Relaxed structures: Aea2 Si2CN4(100) on Fddd RuAl2(111)

2 cells of Si2CN4(100) on 3 of RuAl2(111), with [011] along [2-1-1]; the film is strained by +2.6% and −3.1% in the plane and −0.6% along its normal. The learned potential PET-MAD placed the film on the substrate, for up to three pairs of terminations. DFT then relaxed up to 6 Å on each side of the interface, with the rest of the substrate held and the rest of the film rigid, and the same atoms of each slab alone.

The interface (72 Al, 14 C, 56 N, 36 Ru and 28 Si atoms), relaxed in r2SCAN+rVV10:
206
Lattice="5.8172 4.8304 0 -8.0516 4.8304 0 0 0 53.76" pbc="T T F"
Al -1.94 2.941 6.634
Al 2.683 2.941 6.634
Al -0.745 7.772 6.634
Al -4.057 5.03 7.255
Al 0.566 5.03 7.255
Al 5.189 5.03 7.255
Ru 0.337 2.543 7.684
Ru -3.092 7.374 7.684
Ru 1.531 7.374 7.684
Ru -6.568 4.467 8.654
Ru -1.945 4.467 8.654
Ru 2.678 4.467 8.654
Al -1.963 1.862 8.904
Al -5.391 6.693 8.904
Al -0.768 6.693 8.904
Al -4.292 3.951 9.758
Al 0.331 3.951 9.758
Al -3.098 8.782 9.758
Al 0.369 1.378 10.128
Al -3.06 6.208 10.128
Al 1.563 6.208 10.128
Al -1.951 3.358 11.03
Al 2.672 3.358 11.03
Al -0.757 8.188 11.03
Ru -5.429 5.637 11.366
Ru -0.806 5.637 11.366
Ru 3.817 5.637 11.366
Ru -4.315 2.799 12.259
Ru 0.308 2.799 12.259
Ru -3.12 7.629 12.259
Al 0.254 0.249 12.55
Al -3.175 5.08 12.55
Al 1.448 5.08 12.55
Al -2.058 2.241 13.469
Al 2.565 2.241 13.469
Al -0.863 7.071 13.469
Al -5.455 4.5 13.806
Al -0.832 4.5 13.806
Al 3.791 4.501 13.806
Al 0.285 1.661 14.725
Al -3.143 6.492 14.725
Al 1.48 6.492 14.725
Ru -3.198 3.943 15.016
Ru 1.425 3.943 15.016
Ru -2.003 8.773 15.016
Ru -5.509 5.934 15.934
Ru -0.886 5.934 15.934
Ru 3.737 5.934 15.934
Al -5.563 3.384 16.225
Al -0.941 3.385 16.225
Al 3.682 3.385 16.225
Al 0.177 0.545 17.144
Al -3.252 5.376 17.144
Al 1.371 5.376 17.144
Al -3.22 2.805 17.481
Al 1.403 2.805 17.481
Al -2.026 7.636 17.481
Al -5.532 4.796 18.4
Al -0.909 4.796 18.4
Al 3.714 4.797 18.4
Ru -0.963 2.247 18.69
Ru -4.392 7.078 18.69
Ru 0.231 7.078 18.69
Ru -3.275 4.239 19.609
Ru 1.348 4.239 19.609
Ru -2.08 9.069 19.609
Al 1.294 1.689 19.9
Al -2.135 6.519 19.9
Al 2.488 6.52 19.9
Al -5.641 3.68 20.819
Al -1.018 3.68 20.819
Al 3.605 3.68 20.819
Al -0.986 1.11 21.156
Al -4.414 5.94 21.156
Al 0.209 5.94 21.156
Al -3.297 3.101 22.075
Al 1.326 3.101 22.075
Al -2.103 7.932 22.075
Ru -6.78 5.382 22.365
Ru -2.157 5.382 22.365
Ru 2.465 5.382 22.365
Ru -1.038 2.557 23.256
Ru -4.457 7.384 23.256
Ru 0.16 7.376 23.276
Al -4.53 4.833 23.582
Al 0.116 4.833 23.606
Al 4.73 4.867 23.637
Al 1.158 1.96 24.479
Al -2.194 6.799 24.477
Al 2.436 6.797 24.506
Al -6.79 4.194 24.848
Al -2.168 4.243 24.806
Al 2.444 4.194 24.841
Al -4.467 6.351 25.672
Al 0.127 6.355 25.77
Al -1.049 1.363 26.003
Ru 0.094 3.654 26.025
Ru -4.544 3.773 25.993
Ru -3.282 8.543 25.963
Ru 2.377 5.709 26.796
Ru -6.708 5.728 26.864
Ru -2.091 5.684 26.977
Al -2.464 3.21 27.205
Al 2.501 3.204 27.339
Al -1.303 8.078 27.497
Al 0.134 5.17 27.989
Al -4.516 5.329 27.973
Al 0.03 2.396 28.332
Si -2.337 6.036 29.361
N 0.465 4.179 29.546
N -4.043 6.057 29.571
Si 2.16 3.757 29.744
N -1.524 7.69 29.651
N -1.183 2.241 30.02
C -1.994 1.291 30.243
C -0.836 8.485 30.303
N 3.094 5.19 30.372
Si -0.713 3.846 30.732
N -5.948 4.473 30.836
N -1.913 5.029 30.823
Si -5.027 5.961 30.9
N 1.995 2.491 30.98
N -0.022 3.774 32.3
N -4.065 6.075 32.331
Si -2.724 5.017 32.369
Si 1.193 2.595 32.5
N -3.272 3.402 32.677
C -4.026 2.468 32.847
N 0.497 1.094 32.953
C 5.681 4.892 32.959
N 1.087 6.322 32.995
N -2.963 8.664 32.955
Si -0.013 5.087 33.423
Si -4.063 7.424 33.406
N 2.384 3.162 33.61
N -1.63 5.61 33.582
N 0.396 4.41 34.963
N -3.63 6.825 34.963
Si 2.011 3.884 35.132
Si -2.014 6.299 35.132
N 3.154 5.102 35.493
N -0.872 7.517 35.493
C -2.092 1.333 35.629
C -6.118 3.748 35.629
N -1.461 2.359 35.751
N -5.486 4.774 35.751
Si -0.76 3.867 36.131
Si -4.785 6.282 36.131
N 2.046 2.627 36.308
N -1.98 5.042 36.308
N 0.034 3.833 37.661
N -3.992 6.248 37.661
Si 1.254 2.657 37.839
Si -2.772 5.072 37.839
N 0.555 1.149 38.219
N -3.47 3.564 38.219
C -0.079 0.126 38.344
C -4.105 2.541 38.344
N 1.145 6.307 38.478
N -2.881 8.722 38.478
Si 0 5.09 38.837
Si -4.026 7.506 38.837
N 2.408 3.195 39.01
N -1.617 5.61 39.01
N 0.396 4.41 40.377
N -3.63 6.825 40.377
Si 2.011 3.884 40.546
Si -2.014 6.299 40.546
N 3.154 5.102 40.907
N -0.872 7.517 40.907
C -2.092 1.333 41.043
C -6.118 3.748 41.043
N -1.461 2.359 41.165
N -5.486 4.774 41.165
Si -0.76 3.867 41.545
Si -4.785 6.282 41.545
N 2.046 2.627 41.722
N -1.98 5.042 41.722
N 0.036 3.836 43.074
N -3.99 6.251 43.074
Si 1.261 2.66 43.255
Si -2.764 5.075 43.255
N 0.624 1.111 43.639
N -3.402 3.526 43.639
C -0.072 0.133 43.787
C -4.098 2.548 43.787
N 1.079 6.367 43.951
N -2.947 8.782 43.951
Si -0.012 5.096 44.26
Si -4.038 7.511 44.26
N 2.396 3.211 44.429
N -1.63 5.626 44.429
N 0.321 4.295 45.776
N -3.704 6.71 45.776
Si 1.912 3.713 46.053
Si -2.114 6.128 46.053
N 2.918 5.073 46.438
N -1.108 7.489 46.438
N -1.364 2.108 46.507
N -5.39 4.523 46.507
C 3.638 6.021 46.481
C -0.388 8.436 46.481
Si -1.088 3.751 46.565
Si -5.114 6.166 46.565
N 1.916 2.444 47.138
N -2.11 4.859 47.138

The strained slab of Aea2 Si2CN4(100) alone (14 C, 56 N and 28 Si atoms), relaxed in r2SCAN+rVV10:
98
Lattice="5.8172 4.8304 0 -8.0516 4.8304 0 0 0 30.72" pbc="T T F"
N 0.488 4.534 6.554
N -3.538 6.949 6.554
Si 1.958 4.165 7.098
N 3.272 5.171 7.096
Si -2.068 6.58 7.098
N -0.754 7.586 7.097
C -1.97 1.416 7.169
N -1.347 2.433 7.237
C -5.995 3.831 7.169
N -5.373 4.848 7.237
Si -0.632 3.954 7.644
Si -4.658 6.37 7.644
N 2.14 2.682 7.922
N -1.886 5.097 7.922
N 0.037 3.761 9.265
N -3.989 6.177 9.265
Si 1.267 2.586 9.431
Si -2.759 5.001 9.431
N 0.652 1.024 9.731
N -3.374 3.439 9.731
C -0.048 0.048 9.893
C -4.074 2.463 9.893
N 1.09 6.286 10.043
N -2.936 8.701 10.043
Si -0.002 5.022 10.435
Si -4.028 7.437 10.435
N 2.404 3.129 10.617
N -1.621 5.544 10.617
N 0.402 4.354 11.977
N -3.624 6.769 11.977
Si 2.017 3.828 12.146
Si -2.008 6.243 12.146
N 3.16 5.046 12.507
N -0.866 7.461 12.507
C -2.086 1.277 12.643
C -6.112 3.692 12.643
N -1.455 2.303 12.765
N -5.481 4.718 12.765
Si -0.754 3.811 13.145
Si -4.779 6.226 13.145
N 2.052 2.571 13.322
N -1.974 4.986 13.322
N 0.04 3.777 14.675
N -3.986 6.192 14.675
Si 1.26 2.601 14.854
Si -2.766 5.016 14.854
N 0.561 1.093 15.233
N -3.465 3.508 15.233
C -0.073 0.07 15.359
C -4.099 2.485 15.359
N 1.151 6.251 15.492
N -2.875 8.666 15.492
Si 0.006 5.034 15.851
Si -4.02 7.45 15.851
N 2.414 3.139 16.024
N -1.612 5.554 16.024
N 0.402 4.354 17.391
N -3.624 6.769 17.391
Si 2.017 3.828 17.56
Si -2.008 6.243 17.56
N 3.16 5.046 17.921
N -0.866 7.461 17.921
C -2.086 1.277 18.057
C -6.112 3.692 18.057
N -1.455 2.303 18.179
N -5.481 4.718 18.179
Si -0.754 3.811 18.559
Si -4.779 6.226 18.559
N 2.052 2.571 18.736
N -1.974 4.986 18.736
N 0.042 3.78 20.088
N -3.984 6.195 20.088
Si 1.267 2.604 20.27
Si -2.759 5.019 20.27
N 0.63 1.055 20.653
N -3.396 3.47 20.653
C -0.066 0.076 20.801
C -4.092 2.492 20.801
N 1.085 6.311 20.965
N -2.941 8.726 20.965
Si -0.006 5.04 21.274
Si -4.032 7.455 21.274
N 2.402 3.155 21.444
N -1.624 5.57 21.444
N 0.327 4.239 22.79
N -3.699 6.654 22.79
Si 1.918 3.657 23.068
Si -2.108 6.072 23.068
N -1.359 2.052 23.521
N -5.384 4.467 23.521
N 2.924 5.017 23.452
C 3.644 5.965 23.495
N -1.102 7.433 23.452
C -0.382 8.38 23.495
Si -1.082 3.695 23.579
Si -5.108 6.11 23.579
N 1.921 2.388 24.152
N -2.104 4.803 24.152
